Relaxed structures from a DFT study of a free-standing 0.78 nm diameter [110] nanowire of Al3Sc (Pm-3m); 16 atoms per repeat

They can include metastable forms, forms that only their symmetry keeps from distorting, and reference structures, such as a clean host or a free molecule. Many lattices were held, and may come from another functional.

A wire (12 Al and 4 Sc atoms), relaxed in PBEsol:
16
Lattice="5.7793 0 0 0 18.2 0 0 -9.1 15.7617" pbc="T F F"
Al 1.445 4.55 4.32
Al 4.335 4.55 4.32
Sc 0 3.163 6.298
Sc 2.89 5.937 6.298
Al 2.89 3.027 6.395
Al 0 6.073 6.395
Al 1.395 1.838 8.395
Al 4.384 1.838 8.395
Al 1.445 4.55 8.38
Al 4.334 4.55 8.38
Al 1.495 7.262 8.395
Al 4.285 7.262 8.395
Al 2.89 2.904 10.326
Al 0 6.196 10.326
Sc 0 3.375 10.538
Sc 2.89 5.725 10.538

A wire (12 Al and 4 Sc atoms), relaxed in r2SCAN:
16
Lattice="5.7793 0 0 0 18.2 0 0 -9.1 15.7617" pbc="T F F"
Al 1.445 4.55 4.314
Al 4.335 4.55 4.314
Sc 0 3.142 6.289
Sc 2.89 5.958 6.289
Al 2.89 3.025 6.404
Al 0 6.075 6.404
Al 1.399 1.834 8.395
Al 4.38 1.834 8.395
Al 1.445 4.55 8.385
Al 4.335 4.55 8.385
Al 1.49 7.266 8.395
Al 4.289 7.266 8.395
Al 2.89 2.883 10.314
Al 0 6.217 10.314
Sc 0 3.364 10.551
Sc 2.89 5.736 10.551

A wire (12 Al and 4 Sc atoms, net moment 0.9 μB), relaxed in r2SCAN:
16
Lattice="5.7793 0 0 0 18.2 0 0 -9.1 15.7617" pbc="T F F"
Al 1.445 4.55 4.315
Al 4.335 4.55 4.315
Sc 0 3.144 6.289
Sc 2.89 5.956 6.289
Al 2.89 3.026 6.404
Al 0 6.075 6.404
Al 1.4 1.835 8.395
Al 4.38 1.835 8.395
Al 1.445 4.55 8.383
Al 4.335 4.55 8.383
Al 1.49 7.265 8.395
Al 4.289 7.265 8.395
Al 2.89 2.882 10.315
Al 0 6.218 10.315
Sc 0 3.365 10.552
Sc 2.89 5.735 10.552
